Relaxed structures: Cmc21 Si2N2O(110) on I4/mmm Ca4P2O(001)

4 cells of Si2N2O(110) on 5 of Ca4P2O(001), with [1-10] along [2-10]; the film is strained by +3.4% and −3.9% in the plane and +0.9% along its normal. The learned potential PET-MAD placed the film on the substrate, for up to three pairs of terminations. DFT then relaxed up to 6 Å on each side of the interface, with the rest of the substrate held and the rest of the film rigid, and the same atoms of each slab alone.

The interface (60 Ca, 64 N, 47 O, 30 P and 64 Si atoms), relaxed in r2SCAN+rVV10:
265
Lattice="4.4829 8.9659 0 -8.9659 4.4829 0 0 0 53.76" pbc="T T F"
Ca 0.003 0.005 7.307
Ca -4.48 4.488 7.307
Ca 0.002 4.488 7.307
Ca -4.48 8.971 7.307
Ca 0.003 8.971 7.307
P -2.247 2.239 7.756
P -6.73 6.722 7.756
P -2.247 6.722 7.756
P 2.236 6.722 7.756
P -2.247 11.205 7.756
Ca -0.003 2.241 9.82
Ca -6.727 4.482 9.817
O -4.484 4.481 9.776
Ca -2.244 4.482 9.817
O -0.001 4.481 9.776
Ca 2.239 4.482 9.817
Ca -4.486 6.724 9.82
Ca -0.003 6.724 9.82
O -4.484 8.964 9.776
Ca -2.244 8.965 9.817
O -0.001 8.964 9.776
Ca 2.239 8.965 9.817
O 4.482 8.964 9.776
Ca -4.486 11.207 9.82
Ca -0.003 11.207 9.82
P -2.241 2.241 11.877
P -6.724 6.724 11.877
P -2.241 6.724 11.877
P 2.241 6.724 11.877
P -2.241 11.207 11.877
Ca 0 0 12.436
Ca -4.483 4.483 12.436
Ca 0 4.483 12.436
Ca -4.483 8.966 12.436
Ca 0 8.966 12.436
Ca -2.241 2.241 14.74
Ca -6.724 6.724 14.74
Ca -2.241 6.724 14.74
Ca 2.241 6.724 14.74
Ca -2.241 11.207 14.74
P 0 0 15.299
P -4.483 4.483 15.299
P 0 4.483 15.299
P -4.483 8.966 15.299
P 0 8.966 15.299
Ca -4.483 2.241 17.34
O -2.241 2.241 17.34
Ca 0 2.241 17.34
Ca -6.724 4.483 17.34
Ca -2.241 4.483 17.34
Ca 2.241 4.483 17.34
O -6.724 6.724 17.34
Ca -4.483 6.724 17.34
O -2.241 6.724 17.34
Ca 0 6.724 17.34
O 2.241 6.724 17.34
Ca -2.242 8.966 17.34
Ca 2.241 8.966 17.34
Ca -4.483 11.207 17.34
O -2.241 11.207 17.34
P 0 0 19.381
P -4.483 4.483 19.381
P 0 4.483 19.381
P -4.483 8.966 19.381
P 0 8.966 19.381
Ca -2.241 2.241 19.94
Ca -6.724 6.724 19.94
Ca -2.241 6.724 19.94
Ca 2.241 6.724 19.94
Ca -2.241 11.207 19.94
Ca 0 0 22.244
Ca -4.483 4.483 22.244
Ca 0 4.483 22.244
Ca -4.483 8.966 22.244
Ca 0 8.966 22.244
P -2.241 2.241 22.803
P -6.724 6.724 22.803
P -2.241 6.724 22.803
P 2.241 6.724 22.803
P -2.241 11.207 22.803
O -4.417 8.955 24.532
O -0.088 8.985 24.516
Ca -0.015 2.224 24.582
O -4.474 4.47 24.624
Ca -6.624 9.005 24.647
O 0.057 4.404 24.728
Ca -4.546 11.248 24.696
O -0.018 0.067 24.813
Ca -2.257 9.042 24.759
Ca 2.114 8.958 24.807
Ca -2.247 4.37 24.934
Ca -4.358 6.717 24.911
Ca -0.025 6.732 24.87
Ca -6.686 4.558 24.974
Ca -0.099 11.199 24.975
P 2.207 6.757 26.553
P -2.734 11.391 26.954
P -2.712 1.891 27.125
Ca 0.618 4.421 27.137
P -6.153 7.056 27.081
P -1.75 6.049 27.188
Ca 4.066 8.905 27.315
Ca -4.991 9.758 27.795
Ca -3.895 4.382 28.545
Ca -1.5 8.847 28.633
Si -5.392 7.282 29.245
Si 1.67 9.809 29.177
Si -2.772 11.738 29.247
N 0.598 4.798 29.331
Si -0.95 5.414 29.252
N 3.159 9.092 29.342
N -3.766 6.923 29.403
N -1.219 11.19 29.46
O 0.508 8.64 29.672
O -3.933 10.616 29.68
O -1.951 4.228 29.888
O -6.34 6.209 29.958
N -5.658 8.821 30.119
N -7.726 4.1 30.306
N -1.149 6.776 30.286
N -3.194 2.031 30.409
Si 1.673 4.867 30.599
Si -0.386 0.283 30.683
Si -4.812 2.48 30.835
Si -2.796 7.094 30.752
Si 0.298 7.502 30.902
Si -4.298 9.591 30.93
Si -1.886 2.951 30.983
Si -6.457 5.022 31.027
N -0.446 1.998 31.199
N -4.911 4.206 31.214
N 1.698 6.526 31.198
N -2.781 8.771 31.231
O 1.287 3.962 31.92
O 3.535 8.443 32
O -3.237 6.233 32.054
O -0.95 10.705 32.142
Si 0.704 2.517 32.378
Si -3.782 4.755 32.43
Si 2.878 7.011 32.38
N -0.232 8.145 32.426
Si -1.592 9.247 32.438
N -4.786 10.312 32.411
N -2.431 3.65 32.468
N -6.986 5.797 32.469
N -0.131 2.691 33.902
N -4.64 4.905 33.921
N 2.082 7.169 33.909
N -2.426 9.389 33.929
Si -1.819 3.115 33.983
Si -6.322 5.356 33.989
Si 0.397 7.607 33.958
Si -4.105 9.849 33.959
O -2.728 1.888 34.52
O -7.211 4.13 34.52
O -0.487 6.371 34.52
O -4.969 8.613 34.52
N -2.108 4.406 35.088
N -6.591 6.648 35.088
N 0.134 8.889 35.088
N -4.349 11.13 35.088
Si 0.764 2.733 35.383
Si -3.718 4.975 35.383
Si 3.006 7.216 35.383
Si -1.477 9.457 35.383
Si -0.761 5.29 35.689
Si -5.244 7.532 35.689
Si 1.48 9.773 35.689
Si -3.003 12.015 35.689
N 0.661 4.343 35.983
N -3.822 6.584 35.983
N 2.902 8.825 35.983
N -1.581 11.067 35.983
O 0.068 1.866 36.556
O -4.415 4.108 36.556
O 2.31 6.349 36.556
O -2.173 8.591 36.556
Si -0.393 0.419 37.101
Si -4.875 2.661 37.101
Si 1.849 4.902 37.101
Si -2.634 7.144 37.101
N -1.267 6.063 37.154
N -5.75 8.305 37.154
N 0.975 10.546 37.154
N -3.508 12.788 37.154
N -1.161 0.668 38.63
N -5.644 2.91 38.63
N 1.081 5.152 38.63
N -3.402 7.393 38.63
Si -0.603 5.601 38.682
Si -5.085 7.843 38.682
Si 1.639 10.084 38.682
Si -2.844 12.326 38.682
O -1.487 4.369 39.23
O -5.97 6.611 39.23
O 0.754 8.852 39.23
O -3.729 11.094 39.23
N -3.109 2.404 39.798
N -7.592 4.646 39.798
N -0.867 6.887 39.798
N -5.35 9.129 39.798
Si -0.236 0.731 40.093
Si -4.719 2.973 40.093
Si 2.005 5.214 40.093
Si -2.478 7.456 40.093
Si -1.762 3.289 40.399
Si -6.245 5.53 40.399
Si 0.479 7.772 40.399
Si -4.004 10.013 40.399
N -0.34 2.341 40.694
N -4.823 4.582 40.694
N 1.901 6.824 40.694
N -2.582 9.065 40.694
O 1.309 4.347 41.266
O -3.174 6.589 41.266
O 3.55 8.83 41.266
O -0.933 11.072 41.266
Si 0.85 2.898 41.808
Si -3.633 5.139 41.808
Si 3.091 7.381 41.808
Si -1.392 9.622 41.808
N -2.266 4.066 41.858
N -6.749 6.307 41.858
N -0.025 8.549 41.858
N -4.508 10.79 41.858
N 0.067 3.114 43.339
N -4.416 5.356 43.339
N 2.308 7.597 43.339
N -2.174 9.839 43.339
Si -1.632 3.537 43.378
Si -6.115 5.778 43.378
Si 0.609 8.02 43.378
Si -3.874 10.261 43.378
O -2.485 2.237 43.814
O -6.968 4.479 43.814
O -0.244 6.72 43.814
O -4.727 8.961 43.814
N -1.907 4.802 44.525
N -6.389 7.043 44.525
N 0.335 9.285 44.525
N -4.148 11.526 44.525
Si 0.987 3.192 44.797
Si -3.496 5.433 44.797
Si 3.228 7.675 44.797
Si -1.255 9.916 44.797
Si -0.557 5.755 45.111
Si -5.039 7.997 45.111
Si 1.685 10.238 45.111
Si -2.798 12.479 45.111
N 0.895 4.815 45.356
N -3.588 7.057 45.356
N 3.137 9.298 45.356
N -1.346 11.54 45.356
O 0.178 2.436 46.02
O -4.305 4.677 46.02
O 2.419 6.919 46.02
O -2.064 9.16 46.02
Si 0.048 0.852 46.105
Si -4.435 3.094 46.105
Si 2.29 5.335 46.105
Si -2.193 7.577 46.105
N -3.224 2.117 46.478
N -7.707 4.358 46.478
N -0.983 6.6 46.478
N -5.466 8.841 46.478

The strained slab of Cmc21 Si2N2O(110) alone (64 N, 32 O and 64 Si atoms), relaxed in r2SCAN+rVV10:
160
Lattice="4.4829 8.9659 0 -8.9659 4.4829 0 0 0 30.24" pbc="T T F"
N 0.819 4.605 6.524
N -3.664 6.846 6.524
N 3.06 9.088 6.524
N -1.423 11.329 6.524
Si -0.687 4.992 6.894
Si -5.17 7.233 6.894
Si 1.554 9.475 6.894
Si -2.929 11.716 6.894
O -1.875 3.941 6.99
O -6.358 6.182 6.99
O 0.366 8.424 6.99
O -4.117 10.665 6.99
N -3.346 1.943 7.634
N -7.829 4.184 7.633
N -1.105 6.425 7.633
N -5.588 8.667 7.634
Si -0.489 0.292 7.887
Si -4.972 2.533 7.887
Si 1.752 4.775 7.887
Si -2.731 7.016 7.887
Si -1.993 2.834 8.209
Si -6.476 5.076 8.209
Si 0.248 7.317 8.209
Si -4.235 9.559 8.209
N -0.533 1.945 8.474
N -5.016 4.187 8.474
N 1.708 6.428 8.474
N -2.775 8.67 8.474
O 1.181 3.945 9.189
O -3.302 6.186 9.189
O 3.422 8.428 9.189
O -1.06 10.669 9.189
Si 0.643 2.485 9.626
Si -3.84 4.726 9.626
Si 2.884 6.968 9.625
Si -1.599 9.209 9.625
N -2.484 3.613 9.667
N -6.967 5.855 9.667
N -0.242 8.096 9.667
N -4.725 10.338 9.667
N -0.158 2.672 11.148
N -4.641 4.913 11.148
N 2.083 7.155 11.148
N -2.399 9.396 11.148
Si -1.839 3.121 11.201
Si -6.322 5.362 11.201
Si 0.403 7.603 11.201
Si -4.08 9.845 11.201
O -2.727 1.889 11.747
O -7.21 4.131 11.747
O -0.485 6.372 11.747
O -4.968 8.614 11.747
N -2.106 4.407 12.315
N -6.589 6.649 12.315
N 0.135 8.89 12.315
N -4.348 11.132 12.315
Si 0.766 2.734 12.61
Si -3.717 4.976 12.61
Si 3.007 7.217 12.61
Si -1.476 9.459 12.61
Si -0.76 5.292 12.916
Si -5.243 7.533 12.916
Si 1.481 9.774 12.916
Si -3.002 12.016 12.916
N 0.662 4.344 13.211
N -3.821 6.585 13.211
N 2.903 8.826 13.211
N -1.579 11.068 13.211
O 0.07 1.867 13.783
O -4.413 4.109 13.783
O 2.311 6.35 13.783
O -2.172 8.592 13.783
Si -0.391 0.42 14.328
Si -4.874 2.662 14.328
Si 1.85 4.903 14.328
Si -2.633 7.145 14.328
N -1.266 6.064 14.381
N -5.748 8.306 14.381
N 0.976 10.547 14.381
N -3.507 12.789 14.381
N -1.159 0.67 15.857
N -5.643 2.911 15.857
N 1.082 5.153 15.857
Si -0.601 5.602 15.909
N -3.401 7.394 15.857
Si -5.084 7.844 15.909
Si 1.64 10.085 15.909
Si -2.843 12.327 15.909
O -1.486 4.37 16.457
O -5.969 6.612 16.457
O 0.755 8.853 16.457
O -3.728 11.095 16.457
N -3.107 2.405 17.025
N -7.59 4.647 17.025
N -0.866 6.888 17.025
N -5.349 9.13 17.025
Si -0.235 0.732 17.32
Si -4.718 2.974 17.32
Si 2.006 5.215 17.32
Si -2.477 7.457 17.32
Si -1.761 3.29 17.627
Si -6.244 5.531 17.627
Si 0.481 7.773 17.627
Si -4.002 10.014 17.627
N -0.339 2.342 17.921
N -4.822 4.583 17.921
N 1.903 6.825 17.921
N -2.58 9.066 17.921
O 1.31 4.348 18.493
O -3.173 6.59 18.493
O 3.552 8.831 18.493
O -0.931 11.073 18.493
Si 0.851 2.899 19.035
Si -3.632 5.14 19.035
Si 3.092 7.382 19.035
Si -1.391 9.623 19.035
N -2.265 4.067 19.085
N -6.748 6.308 19.085
N -0.024 8.55 19.085
N -4.506 10.791 19.085
N 0.068 3.115 20.566
Si -1.631 3.538 20.605
N -4.415 5.357 20.566
Si -6.114 5.779 20.605
N 2.31 7.598 20.566
Si 0.61 8.021 20.605
N -2.173 9.84 20.566
Si -3.873 10.262 20.605
O -2.484 2.238 21.041
O -6.967 4.48 21.041
O -0.243 6.721 21.041
O -4.725 8.963 21.041
N -1.905 4.803 21.752
N -6.388 7.044 21.752
N 0.336 9.286 21.752
N -4.147 11.527 21.752
Si 0.988 3.193 22.024
Si -3.495 5.435 22.024
Si 3.23 7.676 22.024
Si -1.253 9.918 22.024
Si -0.555 5.756 22.338
Si -5.038 7.998 22.338
Si 1.686 10.239 22.338
Si -2.797 12.481 22.338
N 0.896 4.816 22.583
N -3.586 7.058 22.583
N 3.138 9.299 22.583
N -1.345 11.541 22.583
O 0.179 2.437 23.247
O -4.304 4.678 23.247
O 2.421 6.92 23.247
O -2.062 9.161 23.247
Si 0.05 0.853 23.332
Si -4.434 3.095 23.332
Si 2.291 5.336 23.332
Si -2.192 7.578 23.332
N -3.223 2.118 23.705
N -7.706 4.359 23.705
N -0.981 6.601 23.705
N -5.464 8.842 23.705
